Relaxed surfaces of Sc7B8O4Li (P-3m1)

Miller indices refer to the conventional cell with roughly a = 3.1 Å, c = 24.1 Å. A slab's termination, or an adsorbate's site, needn't be the most stable one. Unless it was free, the lattice is the bulk crystal's, which may come from another functional.

A (0001) slab (16 B, 2 Li, 8 O and 14 Sc atoms), relaxed in r2SCAN:
40
Lattice="3.1173 0 0 0 5.3992 0 0 0 39.2766" pbc="T T F"
Li 0 5.306 7.854
O 1.559 0.781 8.678
O 0 3.677 8.838
Sc 0 1.833 9.797
Sc 1.559 4.478 9.943
B 0 0.005 11.72
B 1.559 0.901 11.688
B 1.559 2.688 11.685
B 0 3.592 11.739
Sc 0 1.797 13.421
Sc 1.559 4.496 13.427
O 1.559 0.901 14.771
O 0 3.598 14.795
Sc 1.559 2.7 16.146
Sc 0 5.399 16.146
B 0 1.799 17.835
B 1.559 4.499 17.834
B 1.559 0.899 17.89
B 0 3.6 17.894
Sc 0 0 19.638
Sc 1.559 2.699 19.639
B 1.559 0.9 21.442
B 0 1.8 21.387
B 0 3.6 21.442
B 1.559 4.499 21.383
Sc 0 0 23.131
Sc 1.559 2.7 23.13
O 0 1.798 24.506
O 1.559 4.501 24.482
Sc 0 3.603 25.849
Sc 1.559 0.902 25.856
B 1.559 4.506 27.537
B 0 0.012 27.592
B 0 1.799 27.589
B 1.559 2.695 27.556
Sc 0 3.621 29.333
Sc 1.559 0.867 29.479
O 1.559 4.422 30.438
O 0 1.918 30.599
Li 1.559 2.793 31.423

A (0001) slab (8 B, 1 Li, 4 O and 7 Sc atoms), relaxed in r2SCAN with the first 13 atoms held:
20
Lattice="3.1173 0 0 -1.5586 2.6996 0 0 0 37.9694" pbc="T T F"
B 0 0 11.702
B 1.559 0.9 11.713
Sc 0 1.8 13.425
O 1.559 0.9 14.782
Sc 0 0 16.146
B 0 1.8 17.834
B 1.559 0.9 17.891
Sc 0 0 19.638
B 1.559 0.9 21.442
B 0 1.8 21.386
Sc 0 0 23.131
O 0 1.8 24.495
Sc 1.559 0.9 25.851
Li 0 0 7.8
O 1.559 0.9 8.622
Sc 0 1.8 9.965
B 0 0 27.538
B 0 1.8 27.534
Sc 1.559 0.9 29.54
O 0 1.8 30.356
